Relaxed structures: V7Ni

In V7Ni, every V atom was replaced by Ti, Nb or Ta. Each began in the structure of V7Ni, and the atoms and the lattice relaxed within its symmetry.

V7Ni (Im-3m), relaxed in PBEsol (our DFT code):
{"group": "Im-3m", "cell": {"a": 5.849}, "sites": [["Ni", "2a", 0, 0, 0], ["V", "6b", 0, 0, 0.5], ["V", "8c", 0.25, 0.25, 0.25]]}

V7Ni (Im-3m), relaxed in LDA (GPAW):
{"group": "Im-3m", "cell": {"a": 5.795}, "sites": [["Ni", "2a", 0, 0, 0], ["V", "6b", 0, 0, 0.5], ["V", "8c", 0.25, 0.25, 0.25]]}

V7Ni (Im-3m), relaxed in BEEF-vdW (VASP):
{"group": "Im-3m", "cell": {"a": 5.933}, "sites": [["Ni", "2a", 0, 0, 0], ["V", "6b", 0, 0, 0.5], ["V", "8c", 0.25, 0.25, 0.25]]}

V7Ni (Im-3m), relaxed in HSE06 (our DFT code):
{"group": "Im-3m", "cell": {"a": 5.859}, "sites": [["Ni", "2a", 0, 0, 0], ["V", "6b", 0, 0, 0.5], ["V", "8c", 0.25, 0.25, 0.25]]}

V7Ni (Im-3m), relaxed in WC (SIESTA):
{"group": "Im-3m", "cell": {"a": 5.874}, "sites": [["Ni", "2a", 0, 0, 0], ["V", "6b", 0, 0, 0.5], ["V", "8c", 0.25, 0.25, 0.25]]}

Ti7Ni (Im-3m), unstable to distortion according to a learned potential, relaxed in PBEsol (our DFT code):
{"group": "Im-3m", "cell": {"a": 6.282}, "sites": [["Ni", "2a", 0, 0, 0], ["Ti", "6b", 0, 0, 0.5], ["Ti", "8c", 0.25, 0.25, 0.25]]}

Ti7Ni (Im-3m), unstable to distortion according to a learned potential, relaxed in BEEF-vdW (VASP):
{"group": "Im-3m", "cell": {"a": 6.372}, "sites": [["Ni", "2a", 0, 0, 0], ["Ti", "6b", 0, 0, 0.5], ["Ti", "8c", 0.25, 0.25, 0.25]]}

Ti7Ni (Im-3m), unstable to distortion according to a learned potential, relaxed in HSE06 (our DFT code):
{"group": "Im-3m", "cell": {"a": 6.354}, "sites": [["Ni", "2a", 0, 0, 0], ["Ti", "6b", 0, 0, 0.5], ["Ti", "8c", 0.25, 0.25, 0.25]]}

Ti7Ni (Im-3m), unstable to distortion according to a learned potential, relaxed in WC (SIESTA):
{"group": "Im-3m", "cell": {"a": 6.303}, "sites": [["Ni", "2a", 0, 0, 0], ["Ti", "6b", 0, 0, 0.5], ["Ti", "8c", 0.25, 0.25, 0.25]]}

Nb7Ni (Im-3m), relaxed in PBEsol (our DFT code):
{"group": "Im-3m", "cell": {"a": 6.429}, "sites": [["Nb", "6b", 0, 0, 0.5], ["Nb", "8c", 0.25, 0.25, 0.25], ["Ni", "2a", 0, 0, 0]]}

Nb7Ni (Im-3m), relaxed in LDA (GPAW):
{"group": "Im-3m", "cell": {"a": 6.367}, "sites": [["Nb", "6b", 0, 0, 0.5], ["Nb", "8c", 0.25, 0.25, 0.25], ["Ni", "2a", 0, 0, 0]]}

Nb7Ni (Im-3m), relaxed in BEEF-vdW (VASP):
{"group": "Im-3m", "cell": {"a": 6.517}, "sites": [["Nb", "6b", 0, 0, 0.5], ["Nb", "8c", 0.25, 0.25, 0.25], ["Ni", "2a", 0, 0, 0]]}

Nb7Ni (Im-3m), relaxed in HSE06 (our DFT code):
{"group": "Im-3m", "cell": {"a": 6.463}, "sites": [["Nb", "6b", 0, 0, 0.5], ["Nb", "8c", 0.25, 0.25, 0.25], ["Ni", "2a", 0, 0, 0]]}

Nb7Ni (Im-3m), relaxed in WC (SIESTA):
{"group": "Im-3m", "cell": {"a": 6.448}, "sites": [["Nb", "6b", 0, 0, 0.5], ["Nb", "8c", 0.25, 0.25, 0.25], ["Ni", "2a", 0, 0, 0]]}

Ta7Ni (Im-3m), relaxed in LDA (GPAW):
{"group": "Im-3m", "cell": {"a": 6.39}, "sites": [["Ni", "2a", 0, 0, 0], ["Ta", "6b", 0, 0, 0.5], ["Ta", "8c", 0.25, 0.25, 0.25]]}

Ta7Ni (Im-3m), relaxed in BEEF-vdW (VASP):
{"group": "Im-3m", "cell": {"a": 6.537}, "sites": [["Ni", "2a", 0, 0, 0], ["Ta", "6b", 0, 0, 0.5], ["Ta", "8c", 0.25, 0.25, 0.25]]}

Ta7Ni (Im-3m), relaxed in HSE06 (our DFT code):
{"group": "Im-3m", "cell": {"a": 6.491}, "sites": [["Ni", "2a", 0, 0, 0], ["Ta", "6b", 0, 0, 0.5], ["Ta", "8c", 0.25, 0.25, 0.25]]}

Ta7Ni (Im-3m), relaxed in WC (SIESTA):
{"group": "Im-3m", "cell": {"a": 6.456}, "sites": [["Ni", "2a", 0, 0, 0], ["Ta", "6b", 0, 0, 0.5], ["Ta", "8c", 0.25, 0.25, 0.25]]}

Nb7Ni (Im-3m), held on the lattice of V7Ni, spin-polarized, relaxed in r2SCAN (our DFT code):
{"group": "Im-3m", "cell": {"a": 5.89}, "sites": [["Nb", "6b", 0, 0, 0.5], ["Nb", "8c", 0.25, 0.25, 0.25], ["Ni", "2a", 0, 0, 0]]}

Nb7Ni (Im-3m), held on the lattice of V7Ni, spin-polarized, relaxed in PBEsol (our DFT code):
{"group": "Im-3m", "cell": {"a": 5.849}, "sites": [["Nb", "6b", 0, 0, 0.5], ["Nb", "8c", 0.25, 0.25, 0.25], ["Ni", "2a", 0, 0, 0]]}

Nb7Ni (Im-3m), held on the lattice of V7Ni, spin-polarized, relaxed in LDA (GPAW):
{"group": "Im-3m", "cell": {"a": 5.795}, "sites": [["Nb", "6b", 0, 0, 0.5], ["Nb", "8c", 0.25, 0.25, 0.25], ["Ni", "2a", 0, 0, 0]]}

Nb7Ni (Im-3m), held on the lattice of V7Ni, spin-polarized, relaxed in BEEF-vdW (VASP):
{"group": "Im-3m", "cell": {"a": 5.933}, "sites": [["Nb", "6b", 0, 0, 0.5], ["Nb", "8c", 0.25, 0.25, 0.25], ["Ni", "2a", 0, 0, 0]]}

Nb7Ni (Im-3m), held on the lattice of V7Ni, spin-polarized, relaxed in WC (SIESTA):
{"group": "Im-3m", "cell": {"a": 5.874}, "sites": [["Nb", "6b", 0, 0, 0.5], ["Nb", "8c", 0.25, 0.25, 0.25], ["Ni", "2a", 0, 0, 0]]}
